Relaxed point defects in Zn2SiO4 (Pnma)

Each is one defect in a periodic cell, named by the atoms that it adds and removes. Nearby atoms may have rearranged, and its site needn't be the most stable one. Unless it was free, the lattice is the bulk crystal's, which may come from another functional.

P in place of one Si atom (O64PSi15Zn32, charge -1), loosely relaxed in r2SCAN:
112
Lattice="0 -6.6572 -10.1281 0 6.6572 -10.1281 10.2786 -6.6572 0" pbc="T T T"
Si 9.362 -4.983 -18.601
Zn 6.741 -3.431 -18.573
O 1.185 -1.635 -18.442
O 9.147 -4.997 -16.978
Zn 3.55 -3.298 -16.842
Si 0.964 -1.645 -16.817
O 6.78 -3.03 -16.65
O 4.521 -1.61 -16.557
O 9.665 -8.324 -16.408
O 1.709 -2.955 -16.189
O 1.665 -0.291 -16.232
Zn 8.691 -6.665 -16.055
Zn 8.664 -3.339 -16.057
Si 6.08 -1.667 -16.081
O 3.955 -4.933 -15.861
O 6.254 -1.662 -14.458
Zn 1.587 0.036 -14.299
Si 4.18 -4.985 -14.234
Zn 1.694 -3.323 -14.233
O 8.632 -6.317 -14.128
O 8.575 -3.653 -14.129
O 0.621 1.711 -13.985
O 5.766 -5.023 -13.848
O 3.464 -6.377 -13.748
O 3.466 0.368 -13.75
Zn 6.738 0.015 -13.566
Zn 6.764 -6.668 -13.532
Si 9.335 -4.966 -13.531
O 3.486 -3.707 -13.508
Zn 6.701 -3.337 -13.534
O 1.149 -1.637 -13.396
Zn 3.549 -6.804 -11.868
O 9.132 -4.974 -11.91
Si 0.947 -1.675 -11.771
Zn 3.509 -0.011 -11.817
Zn 3.519 3.255 -11.787
Si 0.938 4.962 -11.78
O 6.851 -9.706 -11.634
O 6.837 -7.044 -11.614
O 6.798 -2.982 -11.617
O 6.842 -0.307 -11.64
O 4.557 -8.445 -11.529
O 4.537 -1.622 -11.497
O 9.649 -8.318 -11.357
Zn 3.577 -3.33 -11.387
O 9.655 -1.679 -11.316
O 1.69 -7.026 -11.183
O 1.631 -3.024 -11.188
O 1.664 -0.333 -11.169
O 1.666 3.632 -11.178
Zn 8.7 -9.982 -10.986
Si 6.105 -8.383 -11.016
Zn 8.693 -6.663 -11.022
Zn 8.635 -3.322 -10.957
Si 6.092 -1.626 -11.036
Zn 8.696 0.009 -11.015
O 4.078 -5.147 -10.868
O 3.981 1.622 -10.84
P 4.599 -5.927 -9.576
O 6.385 -8.462 -9.407
O 6.315 -1.625 -9.423
Zn 1.58 -6.604 -9.273
Zn 1.764 -3.324 -9.192
Zn 1.541 0.014 -9.234
Si 4.165 1.645 -9.217
Zn 1.603 3.348 -9.236
O 8.602 -10.327 -9.061
O 8.642 -6.356 -9.086
O 8.454 -3.691 -9.055
O 8.643 0.333 -9.078
O 0.638 -4.948 -8.924
O 3.622 -3.208 -8.887
O 0.57 1.724 -8.948
O 5.735 -5.122 -8.794
O 5.731 1.604 -8.769
O 3.349 -6.059 -8.576
O 3.383 0.369 -8.587
O 3.48 3.02 -8.648
Zn 6.834 -6.794 -8.485
Si 9.281 -4.974 -8.488
Zn 6.428 -3.34 -8.511
Zn 6.783 -0.016 -8.457
O 1.006 -1.633 -8.359
Zn 3.588 -3.321 -7.016
O 9.127 -4.998 -6.861
Zn 3.533 -6.582 -6.697
Si 0.924 -1.668 -6.738
Zn 3.512 0.023 -6.66
O 6.763 -2.985 -6.587
O 6.859 -7.021 -6.547
O 6.832 -0.322 -6.53
O 4.498 -1.615 -6.337
O 9.652 -8.349 -6.218
O 1.705 -2.988 -6.185
O 1.627 -0.32 -6.124
Zn 8.629 -3.315 -5.993
Zn 8.718 -6.664 -5.931
Si 6.067 -1.649 -5.946
O 3.996 -4.904 -5.84
Zn 1.638 -3.305 -4.273
O 6.322 -1.667 -4.332
Si 4.193 -4.949 -4.225
Zn 1.578 -0.002 -4.197
O 8.611 -3.664 -4.053
O 8.621 -6.325 -4.008
O 0.639 1.679 -3.872
O 5.761 -4.983 -3.776
O 3.463 -3.639 -3.589
Si 9.351 -4.978 -3.431
Zn 6.757 -3.335 -3.421
O 1.131 -1.678 -3.274
O 9.158 -4.983 -1.808

P in place of one Si atom (O160PSi39Zn80, charge +1), relaxed in r2SCAN:
280
Lattice="-10.2786 -6.6572 10.1281 10.2786 -6.6572 10.1281 0 6.6572 15.1922" pbc="T T T"
Si 0.949 -1.663 3.423
O -0.619 -1.662 3.849
O 1.671 -0.317 4.013
Zn -1.613 -0.008 4.19
Zn 1.605 -3.339 5.953
Zn 1.59 0.004 5.96
O -1.668 -3.656 6.112
O -1.672 0.327 6.118
O 0.621 1.664 6.27
O 3.471 -3.656 6.546
Zn -3.526 -3.329 6.711
Si -0.947 1.665 6.714
O 1.138 -1.666 6.858
O -1.148 -4.991 8.329
O -1.143 1.667 8.334
Zn 3.532 -3.327 8.479
Si 0.939 -1.665 8.481
O -3.47 -0.334 8.645
O -3.485 -3.009 8.654
O 4.511 -1.664 8.799
O -0.63 -1.663 8.92
O 1.665 -3.001 9.076
O 1.666 -0.329 9.075
Zn -1.602 -3.32 9.23
Si -4.2 -1.662 9.242
Zn -1.602 0.002 9.247
O 3.995 -4.992 9.392
O -6.297 -4.992 9.502
O -4.019 -1.657 10.867
Zn -8.751 -6.67 10.998
Zn 1.607 -6.65 11.008
P -6.111 -4.992 11.039
Si 4.196 -4.992 11.013
Zn 1.604 -3.334 11.007
Zn 1.604 0.001 11.009
O -1.704 -6.32 11.166
O 8.613 -6.329 11.183
O -1.704 -3.667 11.165
O -1.674 0.329 11.178
O -1.668 3.001 11.18
O 0.602 -4.993 11.324
O 0.625 1.663 11.334
O -4.621 -4.992 11.438
O 5.765 -4.993 11.452
O -6.791 -6.258 11.603
O 3.467 -6.327 11.611
O -6.79 -3.728 11.605
O 3.465 -3.659 11.61
O 3.468 0.329 11.606
Zn -3.517 -6.7 11.789
Zn 6.734 -6.656 11.783
Si -0.96 -4.993 11.769
Si 9.328 -4.994 11.787
Zn -3.516 -3.284 11.791
Zn 6.739 -3.331 11.78
Zn -3.537 0.02 11.779
Si -0.942 1.664 11.775
O 1.135 -1.668 11.919
O -1.164 -4.994 13.388
O 9.133 -4.993 13.405
O -1.144 1.665 13.397
Si 0.938 -8.317 13.544
Zn 3.534 -6.66 13.54
Zn 3.529 -3.326 13.542
Si 0.936 -1.668 13.542
Zn 3.531 -0.011 13.535
Zn -6.743 -6.675 13.608
Zn -6.745 -3.306 13.613
O -3.483 -6.965 13.709
O 6.808 -6.989 13.713
O -3.482 -3.021 13.712
O 6.81 -3 13.709
O -3.465 -0.343 13.704
O -5.763 -8.322 13.84
O -5.761 -1.663 13.842
O 4.51 -8.323 13.872
O 4.511 -1.668 13.866
O -0.631 -8.318 13.985
O -0.634 -1.668 13.98
O -0.618 5 13.995
O 1.667 -6.984 14.143
O 1.663 -3.003 14.139
O 1.665 -0.333 14.139
O 1.675 3.664 14.146
Si -4.197 -8.317 14.301
Si 6.078 -8.324 14.309
Zn -1.603 -6.66 14.322
Zn -1.598 -3.328 14.324
Zn 8.666 -3.321 14.319
Si -4.196 -1.67 14.304
Si 6.078 -1.666 14.306
Zn -1.601 -0.001 14.312
Zn -1.606 3.332 14.313
O -6.269 -4.992 14.448
O 3.995 -4.994 14.455
O 3.996 1.656 14.455
O -4.005 -8.317 15.92
O 6.279 -8.322 15.932
O -4.004 -1.67 15.923
O 6.282 -1.666 15.927
Zn 1.591 -9.989 16.062
Zn 1.61 -6.651 16.073
Si -6.08 -4.992 16.081
Si 4.197 -4.991 16.076
Zn -8.692 -3.331 16.087
Zn 1.602 -3.332 16.071
Zn 1.606 -0.004 16.071
Si 4.199 1.658 16.076
Zn 1.606 3.306 16.071
O -1.67 -10.314 16.246
O -1.673 -6.332 16.246
O -1.672 -3.662 16.246
O 8.607 -3.656 16.245
O -1.677 0.329 16.242
O -1.666 3 16.243
O 0.624 -4.997 16.4
O 0.624 1.657 16.399
O -4.515 -4.992 16.518
O 5.764 -4.991 16.517
O -4.513 1.666 16.521
O 3.461 -10.321 16.692
O -6.812 -6.328 16.665
O 3.472 -6.33 16.674
O -6.813 -3.656 16.665
O 3.466 -3.659 16.673
O 3.467 0.328 16.675
O 3.472 2.997 16.67
Zn -3.538 -9.988 16.84
Zn 6.738 -6.649 16.84
Si -0.941 -4.997 16.843
Zn 6.741 -3.33 16.847
Zn -3.54 0.002 16.846
Zn 6.744 -0.003 16.846
Si -0.944 1.661 16.839
Zn -3.531 3.326 16.844
Zn -3.536 -6.655 16.851
Zn -3.531 -3.332 16.854
O 1.152 -8.326 16.997
O 1.138 -1.667 16.987
O 1.175 4.993 16.993
O -1.138 -11.65 18.467
O -1.144 -4.998 18.464
O -1.144 1.663 18.461
Zn 3.524 -9.945 18.586
Si 0.943 -8.322 18.614
Zn -6.747 -6.664 18.605
Zn 3.536 -6.643 18.6
Zn -6.748 -3.322 18.606
Zn 3.529 -3.319 18.602
Si 0.939 -1.664 18.608
Zn -6.738 -0.002 18.601
Zn 3.534 -0.008 18.605
Zn 3.536 3.313 18.601
O -3.473 -9.657 18.77
O -3.47 -6.988 18.774
O -3.469 -3 18.78
O 6.81 -2.999 18.776
O -3.473 -0.33 18.776
O 6.807 -0.329 18.776
O -3.469 3.657 18.777
O 4.507 -8.318 18.942
O -5.767 -1.665 18.933
O 4.512 -1.665 18.933
O -0.629 -1.665 19.05
O -0.619 -8.329 19.061
O 1.68 -9.663 19.218
O 1.676 -6.993 19.21
O -8.611 -2.997 19.204
O 1.666 -3 19.206
O 1.668 -0.329 19.205
O 1.679 3.666 19.214
Zn -1.618 -9.984 19.374
Si -4.201 -8.323 19.37
Zn -1.61 -6.663 19.38
Zn -1.599 -3.328 19.379
Zn 8.673 -3.321 19.378
Si -4.199 -1.666 19.374
Si 6.079 -1.664 19.372
Zn -1.606 -0.007 19.372
Zn -1.604 3.331 19.372
O -6.285 -4.993 19.513
O 3.997 -4.986 19.52
O -6.289 1.666 19.534
O 3.999 1.66 19.521
O -3.997 -8.324 20.991
O -4 -1.664 20.997
O 6.282 -1.662 20.994
Zn 1.527 -9.975 21.128
Zn 1.613 -6.639 21.136
Si -6.082 -4.994 21.136
Si 4.198 -4.985 21.141
Zn -8.678 -3.335 21.132
Zn 1.599 -3.327 21.135
Zn 1.609 0.002 21.135
Si 4.198 1.664 21.143
Si -6.08 1.666 21.151
O -1.663 -10.315 21.31
O -1.669 -6.333 21.309
O -1.67 -3.662 21.309
O -1.673 0.329 21.305
O 0.632 -11.651 21.487
O 0.626 -4.993 21.464
O 0.625 1.662 21.462
O -4.515 -4.994 21.577
O 5.765 -4.984 21.582
O -4.518 1.665 21.603
O 5.766 1.667 21.581
O 3.475 -6.326 21.736
O -6.811 -3.658 21.733
O 3.464 -3.657 21.74
O 3.47 0.331 21.741
O -6.815 0.337 21.758
Zn -3.539 -6.655 21.908
Si -0.941 -4.997 21.905
Zn -3.532 -3.338 21.902
Zn 6.747 -3.326 21.908
Zn -3.529 -0.001 21.906
Zn 6.737 0.003 21.909
Si -0.942 1.664 21.899
O 1.177 -8.324 22.058
O -9.125 -1.659 22.058
O 1.139 -1.662 22.053
O -1.141 -4.997 23.526
Si 0.949 -8.32 23.68
Zn 3.541 -6.641 23.666
Zn -6.746 -3.347 23.662
Zn 3.529 -3.319 23.669
Si -9.335 -1.664 23.676
Si 0.939 -1.661 23.674
Zn -6.751 -0.046 23.651
Zn 3.533 -0.003 23.67
O -3.471 -6.988 23.837
O -3.464 -2.996 23.837
O 6.811 -2.997 23.839
O -3.485 -0.321 23.848
O 6.805 -0.327 23.84
O -5.77 -1.674 24.005
O 4.511 -1.664 23.999
O -0.619 -8.323 24.106
O -0.63 -1.662 24.114
O 1.67 -9.668 24.27
O 1.683 -6.993 24.277
O 1.666 -2.997 24.271
O -8.597 -0.322 24.28
O 1.666 -0.326 24.271
Zn -1.612 -6.663 24.441
Zn -1.594 -3.332 24.44
Si -4.198 -1.67 24.434
Si 6.078 -1.664 24.437
Zn -1.603 -0.006 24.422
Zn 8.659 -0.003 24.437
O 3.999 -4.986 24.586
O -4.018 -1.671 26.059
O 6.283 -1.664 26.059
Zn 1.608 -6.646 26.208
Si 4.199 -4.989 26.208
Zn 1.601 -3.328 26.201
O -1.669 -6.329 26.371
O -1.671 -3.658 26.371
O 0.626 -4.991 26.529
O -4.513 -4.999 26.645
O 3.473 -6.326 26.802
O 3.466 -3.657 26.805
Si -0.941 -4.994 26.968
Zn -3.532 -3.347 26.97
O 1.142 -8.318 27.116
O 1.138 -1.659 27.116
O -1.144 -4.994 28.59
Si 0.94 -8.318 28.738
Zn 3.53 -3.322 28.731
O -3.462 -2.986 28.896
O -0.625 -8.317 29.181
O 1.675 -6.984 29.332
O 1.666 -2.996 29.334
Zn -1.612 -6.661 29.506
Zn -1.598 -3.329 29.506
Zn 1.595 -6.652 31.254
O -1.671 -6.327 31.439
O 0.627 -4.993 31.598
Si -0.943 -4.993 32.036

P in place of one Si atom (O64PSi15Zn32, charge +1), relaxed in HSE06:
112
Lattice="0 -6.6572 -10.1281 0 6.6572 -10.1281 10.2786 -6.6572 0" pbc="T T T"
Si 9.331 -4.993 -18.601
Zn 6.745 -3.337 -18.605
O 1.173 -1.667 -18.456
O 9.136 -4.993 -16.988
Zn 3.546 -3.338 -16.855
Si 0.953 -1.668 -16.839
Zn 3.539 -0.019 -16.78
O 6.825 -2.98 -16.68
O 4.527 -1.664 -16.546
O 9.667 -8.328 -16.412
O 1.688 -2.991 -16.243
O 1.673 -0.328 -16.25
Zn 8.684 -6.665 -16.069
Zn 8.685 -3.321 -16.069
Si 6.087 -1.659 -16.085
O 4.004 -4.993 -15.912
O 6.272 -1.66 -14.468
Si 4.202 -4.993 -14.297
Zn 1.599 -3.337 -14.318
Zn 1.587 0.002 -14.308
O 8.606 -6.327 -14.141
O 8.606 -3.659 -14.141
O 0.615 1.664 -13.99
O 5.759 -4.993 -13.847
O 3.466 -6.316 -13.693
O 3.467 -3.669 -13.694
O 3.464 0.333 -13.729
Zn 6.744 -6.661 -13.543
Si 9.331 -4.993 -13.55
Zn 6.744 -3.325 -13.544
Zn 6.742 0.004 -13.542
O 1.15 -1.672 -13.389
O 9.138 -4.993 -11.932
Zn 3.529 -6.701 -11.798
Zn 3.53 -3.287 -11.797
Si 0.947 -1.664 -11.774
Zn 3.539 0.006 -11.794
O 6.814 -9.648 -11.611
O 6.804 -6.987 -11.604
O 6.803 -2.999 -11.605
O 6.814 -0.338 -11.61
O 4.517 -8.327 -11.448
O 4.517 -1.659 -11.449
O 9.667 -8.327 -11.325
O 9.667 -1.66 -11.325
O 1.683 -6.989 -11.171
O 1.684 -2.997 -11.171
O 1.68 -0.337 -11.184
O 1.68 3.666 -11.183
Zn 8.675 -9.987 -11.012
Si 6.082 -8.323 -11.016
Zn 8.681 -6.663 -11.024
Zn 8.68 -3.323 -11.024
Si 6.082 -1.663 -11.015
Zn 8.675 0.002 -11.012
O 4.006 1.664 -10.87
O 3.984 -4.992 -10.75
O 6.264 -8.326 -9.396
O 6.263 -1.661 -9.395
Zn 1.53 -6.67 -9.259
Zn 1.527 -3.316 -9.259
Zn 1.607 0.016 -9.259
Si 4.202 1.664 -9.253
Zn 1.607 3.312 -9.258
P 4.167 -4.993 -9.219
O 8.617 -10.318 -9.077
O 8.578 -6.315 -9.09
O 8.577 -3.67 -9.09
O 8.616 0.332 -9.077
O 0.627 -4.994 -8.901
O 0.6 1.664 -8.936
O 5.651 -4.994 -8.822
O 5.764 1.664 -8.809
O 3.488 -6.254 -8.659
O 3.486 -3.735 -8.657
O 3.47 0.337 -8.656
O 3.47 2.991 -8.655
Zn 6.761 -6.696 -8.469
Si 9.319 -4.993 -8.491
Zn 6.76 -3.291 -8.469
Zn 6.745 0.007 -8.477
O 1.173 -1.662 -8.328
O 9.126 -4.993 -6.875
Zn 3.538 -3.309 -6.652
Si 0.953 -1.66 -6.711
Zn 3.546 0.009 -6.727
O 6.824 -0.349 -6.552
O 6.804 -6.973 -6.547
O 6.804 -3.013 -6.546
O 4.527 -1.665 -6.417
O 9.667 -8.314 -6.284
O 1.672 -3 -6.121
O 1.687 -0.337 -6.115
Si 6.087 -1.67 -5.956
Zn 8.682 -6.656 -5.938
Zn 8.682 -3.33 -5.938
O 4.015 -4.993 -5.809
O 6.272 -1.668 -4.339
Si 4.199 -4.993 -4.182
Zn 1.587 -3.331 -4.179
Zn 1.598 0.008 -4.19
O 8.607 -6.324 -4.012
O 8.607 -3.662 -4.011
O 0.62 1.665 -3.859
O 5.758 -4.993 -3.74
O 3.464 -3.661 -3.602
Si 9.336 -4.993 -3.418
Zn 6.742 -3.333 -3.414
O 1.15 -1.656 -3.261
O 9.146 -4.993 -1.8
Zn 3.539 -3.335 -1.666
Si 0.947 -1.665 -1.646

P in place of one Si atom (O64PSi15Zn32, atomic moments summing to 0.5 μB), loosely relaxed in HSE06:
112
Lattice="0 -6.6572 -10.1281 0 6.6572 -10.1281 10.2786 -6.6572 0" pbc="T T T"
Si 9.334 -4.993 -18.592
Zn 6.745 -3.337 -18.595
O 1.167 -1.668 -18.465
O 9.143 -4.993 -16.978
Zn 3.55 -3.337 -16.864
Si 0.953 -1.669 -16.847
Zn 3.543 -0.019 -16.792
O 6.827 -2.981 -16.668
O 4.531 -1.665 -16.546
O 9.669 -8.328 -16.411
O 1.69 -2.992 -16.253
O 1.674 -0.327 -16.261
Zn 8.689 -6.665 -16.059
Zn 8.69 -3.321 -16.059
Si 6.088 -1.659 -16.075
O 4.015 -4.993 -15.924
O 6.265 -1.66 -14.457
Si 4.207 -4.993 -14.308
Zn 1.6 -3.336 -14.327
Zn 1.587 0.002 -14.318
O 8.608 -6.327 -14.129
O 8.608 -3.659 -14.129
O 0.616 1.664 -13.989
O 5.762 -4.993 -13.849
O 3.47 -6.318 -13.707
O 3.47 -3.668 -13.707
O 3.465 0.332 -13.74
Zn 6.743 -6.661 -13.534
Si 9.334 -4.993 -13.539
Zn 6.743 -3.325 -13.534
Zn 6.743 0.004 -13.533
O 1.142 -1.672 -13.4
O 9.146 -4.993 -11.921
Zn 3.535 -6.699 -11.806
Zn 3.536 -3.287 -11.806
Si 0.947 -1.664 -11.784
Zn 3.543 0.007 -11.803
O 6.817 -9.65 -11.601
O 6.805 -6.986 -11.593
O 6.805 -3 -11.594
O 6.817 -0.336 -11.6
O 4.522 -8.328 -11.447
O 4.521 -1.657 -11.447
O 9.67 -8.326 -11.325
O 9.67 -1.661 -11.325
O 1.684 -6.989 -11.184
O 1.685 -2.997 -11.184
O 1.681 -0.335 -11.196
O 1.682 3.664 -11.196
Zn 8.679 -9.987 -11.003
Si 6.085 -8.324 -11.007
Zn 8.684 -6.662 -11.011
Zn 8.683 -3.324 -11.012
Si 6.084 -1.662 -11.006
Zn 8.68 0.001 -11.002
O 4.016 1.664 -10.878
O 3.996 -4.993 -10.765
O 6.26 -8.327 -9.386
O 6.26 -1.66 -9.386
Zn 1.529 -6.67 -9.27
Zn 1.528 -3.316 -9.27
Zn 1.607 0.016 -9.268
Si 4.207 1.664 -9.261
Zn 1.607 3.313 -9.268
P 4.173 -4.994 -9.233
O 8.619 -10.317 -9.066
O 8.582 -6.317 -9.076
O 8.581 -3.669 -9.076
O 8.619 0.331 -9.065
O 0.629 -4.994 -8.899
O 0.603 1.664 -8.936
O 5.655 -4.993 -8.821
O 5.766 1.664 -8.809
O 3.49 -6.253 -8.671
O 3.489 -3.737 -8.67
O 3.472 0.336 -8.667
O 3.472 2.993 -8.666
Zn 6.758 -6.693 -8.46
Si 9.325 -4.993 -8.48
Zn 6.757 -3.294 -8.46
Zn 6.745 0.007 -8.467
O 1.168 -1.662 -8.337
O 9.142 -4.993 -6.863
Zn 3.542 -3.311 -6.664
Si 0.953 -1.66 -6.719
Zn 3.551 0.008 -6.736
O 6.807 -6.972 -6.534
O 6.807 -3.014 -6.534
O 6.827 -0.348 -6.541
O 4.531 -1.665 -6.418
O 9.669 -8.315 -6.283
O 1.674 -3.002 -6.133
O 1.69 -0.336 -6.125
Zn 8.687 -6.656 -5.93
Zn 8.687 -3.33 -5.929
Si 6.088 -1.67 -5.946
O 4.028 -4.993 -5.817
O 6.265 -1.668 -4.328
Si 4.203 -4.993 -4.19
Zn 1.587 -3.331 -4.189
Zn 1.6 0.008 -4.199
O 8.61 -6.325 -4
O 8.609 -3.662 -4
O 0.622 1.664 -3.859
O 5.759 -4.993 -3.736
O 3.466 -3.66 -3.612
Si 9.34 -4.993 -3.409
Zn 6.742 -3.332 -3.405
O 1.142 -1.657 -3.272
O 9.156 -4.993 -1.79
Zn 3.545 -3.335 -1.675
Si 0.947 -1.665 -1.656

P in place of one Si atom (O64PSi15Zn32, charge -1), loosely relaxed in HSE06:
112
Lattice="0 -6.6572 -10.1281 0 6.6572 -10.1281 10.2786 -6.6572 0" pbc="T T T"
Si 9.356 -4.986 -18.604
Zn 6.741 -3.43 -18.577
O 1.196 -1.638 -18.433
O 9.138 -4.996 -16.986
Zn 3.544 -3.3 -16.832
Si 0.967 -1.647 -16.814
O 6.778 -3.023 -16.655
O 4.523 -1.611 -16.555
O 9.671 -8.325 -16.415
O 1.706 -2.954 -16.184
O 1.666 -0.298 -16.228
Zn 8.697 -6.667 -16.059
Zn 8.661 -3.334 -16.065
Si 6.079 -1.664 -16.085
O 3.95 -4.937 -15.851
O 6.256 -1.656 -14.467
Zn 1.581 0.035 -14.297
Si 4.174 -4.981 -14.229
Zn 1.691 -3.324 -14.225
O 8.626 -6.311 -14.133
O 8.571 -3.656 -14.136
O 0.613 1.711 -13.983
O 5.757 -5.02 -13.853
O 3.46 -6.369 -13.743
O 3.461 0.373 -13.746
Zn 6.74 0.021 -13.568
Zn 6.759 -6.666 -13.54
Si 9.33 -4.965 -13.538
O 3.481 -3.709 -13.501
Zn 6.697 -3.333 -13.542
O 1.153 -1.637 -13.386
Zn 3.554 -6.802 -11.865
O 9.127 -4.973 -11.922
Si 0.953 -1.675 -11.766
Zn 3.518 -0.014 -11.813
Zn 3.522 3.256 -11.782
O 6.856 -9.696 -11.638
O 6.839 -7.047 -11.622
O 6.803 -2.977 -11.625
O 6.846 -0.312 -11.643
O 4.564 -8.443 -11.528
O 4.546 -1.627 -11.494
O 9.659 -8.317 -11.36
Zn 3.578 -3.333 -11.354
O 9.666 -1.676 -11.318
O 1.698 -7.034 -11.174
O 1.631 -3.022 -11.18
O 1.672 -0.337 -11.167
O 1.671 3.636 -11.172
Zn 8.707 -9.981 -10.99
Si 6.108 -8.379 -11.02
Zn 8.694 -6.664 -11.031
Zn 8.64 -3.319 -10.966
Si 6.097 -1.628 -11.042
Zn 8.701 0.011 -11.021
O 4.083 -5.156 -10.849
O 3.982 1.622 -10.83
P 4.606 -5.947 -9.574
O 6.389 -8.463 -9.418
O 6.319 -1.631 -9.434
Zn 1.585 -6.604 -9.265
Zn 1.742 -3.32 -9.179
Zn 1.548 0.011 -9.233
Si 4.166 1.644 -9.212
Zn 1.606 3.342 -9.232
O 8.6 -10.335 -9.067
O 8.638 -6.347 -9.096
O 8.459 -3.692 -9.064
O 8.639 0.335 -9.082
O 0.63 -4.955 -8.916
O 3.597 -3.205 -8.874
O 0.566 1.719 -8.947
O 5.726 -5.123 -8.803
O 5.728 1.603 -8.771
O 3.362 -6.053 -8.577
O 3.386 0.372 -8.58
O 3.482 3.013 -8.64
Zn 6.834 -6.796 -8.493
Si 9.281 -4.972 -8.497
Zn 6.441 -3.345 -8.518
Zn 6.781 -0.021 -8.464
O 0.997 -1.625 -8.348
Zn 3.583 -3.316 -7.004
O 9.122 -4.996 -6.875
Zn 3.53 -6.583 -6.693
Si 0.921 -1.663 -6.731
Zn 3.515 0.017 -6.654
O 6.855 -7.023 -6.554
O 6.763 -2.982 -6.593
O 6.837 -0.331 -6.536
O 4.506 -1.617 -6.329
O 9.652 -8.343 -6.218
O 1.698 -2.983 -6.18
O 1.629 -0.324 -6.116
Zn 8.631 -3.314 -6.002
Zn 8.712 -6.658 -5.938
Si 6.071 -1.65 -5.95
O 3.99 -4.906 -5.831
Zn 1.634 -3.306 -4.269
O 6.327 -1.668 -4.341
Si 4.189 -4.949 -4.221
Zn 1.574 -0.001 -4.19
O 8.609 -3.666 -4.06
O 8.617 -6.316 -4.015
O 0.632 1.679 -3.87
O 5.754 -4.982 -3.782
O 3.458 -3.645 -3.583
Si 9.347 -4.975 -3.437
Zn 6.757 -3.337 -3.426
O 1.139 -1.678 -3.263
O 9.159 -4.981 -1.818
Si 0.946 -1.695 -1.646
